Relaxed structures: Fm-3m CaF2(110) on Cmce KO(110)

3 cells of CaF2(110) on 2 of KO(110), with [1-1-2] along [001]; the film is strained by +2.1% and −3.4% in the plane and +0.6% along its normal. The learned potential PET-MAD placed the film on the substrate, for up to three pairs of terminations. DFT then relaxed up to 6 Å on each side of the interface, with the rest of the substrate held and the rest of the film rigid, and the same atoms of each slab alone.

The interface (30 Ca, 60 F, 32 K and 32 O atoms), relaxed in r2SCAN+rVV10:
154
Lattice="0 6.4235 0 -9.6004 0 0 0 0 50.4" pbc="T T F"
K -5.899 5.008 6.627
K -1.098 5.008 6.627
O -8.292 5.947 6.785
O -3.492 5.947 6.785
K -4.888 1.607 7.472
K -0.088 1.607 7.472
O -7.378 0.432 7.57
O -2.578 0.432 7.57
O -5.748 3.647 8.976
O -0.948 3.647 8.976
K -8.173 4.822 9.093
K -3.373 4.822 9.093
O -4.888 2.761 9.848
O -0.088 2.761 9.848
K -7.256 1.616 9.911
K -2.456 1.616 9.911
K -5.689 4.818 11.429
K -0.889 4.818 11.429
O -8.079 5.98 11.438
O -3.279 5.98 11.438
O -7.196 0.443 12.29
O -2.396 0.443 12.29
K -9.586 1.606 12.3
K -4.786 1.606 12.3
O -5.592 3.655 13.837
O -0.792 3.655 13.837
K -8.002 4.818 13.827
K -3.202 4.818 13.827
K -7.099 1.606 14.698
K -2.299 1.606 14.698
O -9.509 2.768 14.689
O -4.708 2.768 14.689
K -5.514 4.818 16.226
K -0.714 4.818 16.226
O -7.904 5.98 16.236
O -3.104 5.98 16.236
O -7.021 0.443 17.087
O -2.221 0.443 17.087
K -9.411 1.606 17.097
K -4.611 1.606 17.097
O -5.417 3.655 18.634
O -0.617 3.655 18.634
K -7.827 4.818 18.625
K -3.027 4.818 18.625
K -6.875 1.602 19.468
K -2.155 1.581 19.48
O -9.352 2.773 19.482
O -4.523 2.772 19.461
K -5.326 4.819 21.017
O -7.736 5.989 21.048
O -2.939 5.952 21.084
K -0.662 4.674 21.244
K -9.222 1.568 21.673
O -2.019 0.427 21.859
O -6.876 0.504 21.867
K -4.39 1.581 21.92
O -5.223 3.62 23.311
K -7.655 5.058 23.477
O -9.56 3.231 23.923
K -3.256 5.007 23.866
O -0.596 4.594 23.981
K -1.012 0.738 24.213
K -7.041 2.204 24.228
O -4.478 2.711 24.236
F -8.366 0.361 25.268
Ca -0.461 3.864 26.117
F -4.483 6.29 26.189
Ca -3.848 2.142 26.294
F -1.438 1.793 26.376
F -2.746 4.136 26.353
F -7.745 4.24 26.358
F -6.113 1.946 26.579
Ca -6.739 6.25 26.591
F -1.139 5.283 28.082
Ca -3.621 5.246 28.162
F -7.86 0.827 28.277
F -2.955 0.968 28.322
F -9.313 3.069 28.252
Ca -6.973 3.102 28.273
F -4.515 3.133 28.269
Ca -0.613 1.006 28.351
F -6.021 5.219 28.389
F -2.873 4.262 30.133
F -6.157 2.072 30.174
Ca -3.757 2.069 30.187
F -1.374 2.072 30.213
F -7.78 4.191 30.191
Ca -0.53 4.217 30.161
Ca -6.932 6.331 30.232
F -4.555 6.343 30.222
F -9.358 6.364 30.238
F -7.762 0.981 32.118
F -2.932 1.016 32.118
Ca -0.546 0.998 32.118
Ca -6.947 3.139 32.118
F -4.562 3.122 32.118
F -9.332 3.157 32.118
F -6.132 5.298 32.118
Ca -3.747 5.28 32.118
F -1.362 5.263 32.118
F -6.132 2.087 34.049
Ca -3.747 2.069 34.049
F -1.362 2.052 34.049
F -7.762 4.193 34.049
F -2.932 4.228 34.049
Ca -0.546 4.21 34.049
F -4.562 6.334 34.049
F -9.332 6.369 34.049
Ca -6.947 6.351 34.049
F -7.762 0.981 35.979
F -2.932 1.016 35.979
Ca -0.546 0.998 35.979
Ca -6.947 3.139 35.979
F -4.562 3.122 35.979
F -9.332 3.157 35.979
F -6.132 5.298 35.979
Ca -3.747 5.28 35.979
F -1.362 5.263 35.979
F -6.132 2.087 37.91
Ca -3.747 2.069 37.91
F -1.362 2.052 37.91
F -7.762 4.193 37.91
F -2.932 4.228 37.91
Ca -0.546 4.21 37.91
F -4.562 6.334 37.91
F -9.332 6.369 37.91
Ca -6.947 6.351 37.91
Ca -0.546 0.998 39.819
Ca -6.947 3.139 39.819
Ca -3.747 5.28 39.819
F -7.764 0.98 39.851
F -2.933 1.019 39.85
F -4.564 3.121 39.851
F -9.334 3.16 39.85
F -6.133 5.301 39.85
F -1.364 5.262 39.851
F -6.131 2.076 41.747
F -1.364 2.058 41.746
F -7.764 4.199 41.746
F -2.931 4.217 41.747
F -4.564 6.341 41.746
F -9.332 6.359 41.747
Ca -3.747 2.066 41.844
Ca -0.547 4.207 41.844
Ca -6.948 6.349 41.844
Ca -0.548 0.995 43.54
Ca -6.948 3.136 43.54
Ca -3.748 5.277 43.54
F -7.816 1.019 43.719
F -2.882 0.973 43.711
F -9.282 3.114 43.711
F -4.616 3.16 43.719
F -6.082 5.255 43.711
F -1.416 5.302 43.719

The strained slab of Fm-3m CaF2(110) alone (30 Ca and 60 F atoms), relaxed in r2SCAN+rVV10:
90
Lattice="0 6.4235 0 -9.6004 0 0 0 0 30.72" pbc="T T F"
F -6.102 2.061 6.681
F -1.429 2.103 6.68
F -7.829 4.245 6.68
F -2.902 4.202 6.681
F -9.302 6.343 6.681
F -4.629 6.386 6.68
Ca -3.765 2.082 6.838
Ca -0.565 4.223 6.838
Ca -6.966 6.365 6.838
Ca -0.566 1.012 8.542
Ca -6.966 3.153 8.542
Ca -3.766 5.295 8.542
F -7.781 1.004 8.635
F -2.951 1.021 8.636
F -4.581 3.145 8.635
F -9.351 3.162 8.636
F -6.151 5.303 8.636
F -1.381 5.286 8.635
F -6.152 2.1 10.53
F -1.382 2.066 10.53
F -7.783 4.207 10.53
F -2.952 4.242 10.53
F -4.582 6.348 10.53
F -9.352 6.383 10.53
Ca -3.767 2.083 10.561
Ca -0.567 4.225 10.561
Ca -6.967 6.366 10.561
F -7.784 0.996 12.462
F -2.953 1.031 12.462
Ca -0.568 1.013 12.462
F -4.584 3.137 12.462
F -9.353 3.172 12.462
Ca -6.968 3.154 12.462
F -6.153 5.313 12.462
Ca -3.768 5.295 12.462
F -1.383 5.279 12.462
F -6.153 2.102 14.393
Ca -3.768 2.084 14.393
F -1.383 2.067 14.393
F -7.784 4.208 14.393
F -2.953 4.243 14.393
Ca -0.568 4.225 14.393
F -4.584 6.349 14.393
F -9.353 6.384 14.393
Ca -6.968 6.366 14.393
F -7.784 0.996 16.323
F -2.953 1.031 16.323
Ca -0.568 1.013 16.323
F -4.584 3.137 16.323
F -9.353 3.172 16.323
Ca -6.968 3.154 16.323
F -6.153 5.313 16.323
Ca -3.768 5.295 16.323
F -1.383 5.279 16.323
F -6.153 2.102 18.254
Ca -3.768 2.084 18.254
F -1.383 2.067 18.254
F -7.784 4.208 18.254
F -2.953 4.243 18.254
Ca -0.568 4.225 18.254
F -4.584 6.349 18.254
F -9.353 6.384 18.254
Ca -6.968 6.366 18.254
F -7.785 0.995 20.195
F -2.955 1.034 20.194
Ca -0.568 1.013 20.163
F -4.585 3.136 20.195
F -9.355 3.175 20.194
Ca -6.968 3.154 20.163
F -6.155 5.316 20.194
Ca -3.768 5.295 20.163
F -1.385 5.277 20.195
F -6.153 2.091 22.091
F -1.385 2.073 22.09
F -7.786 4.214 22.09
F -2.953 4.232 22.091
F -9.353 6.373 22.091
F -4.586 6.356 22.09
Ca -3.769 2.081 22.188
Ca -0.569 4.223 22.188
Ca -6.969 6.364 22.188
Ca -0.57 1.01 23.884
Ca -6.97 3.151 23.884
Ca -3.77 5.293 23.884
F -7.838 1.034 24.063
F -2.903 0.988 24.055
F -9.303 3.129 24.055
F -4.637 3.175 24.063
F -6.103 5.27 24.055
F -1.437 5.317 24.063
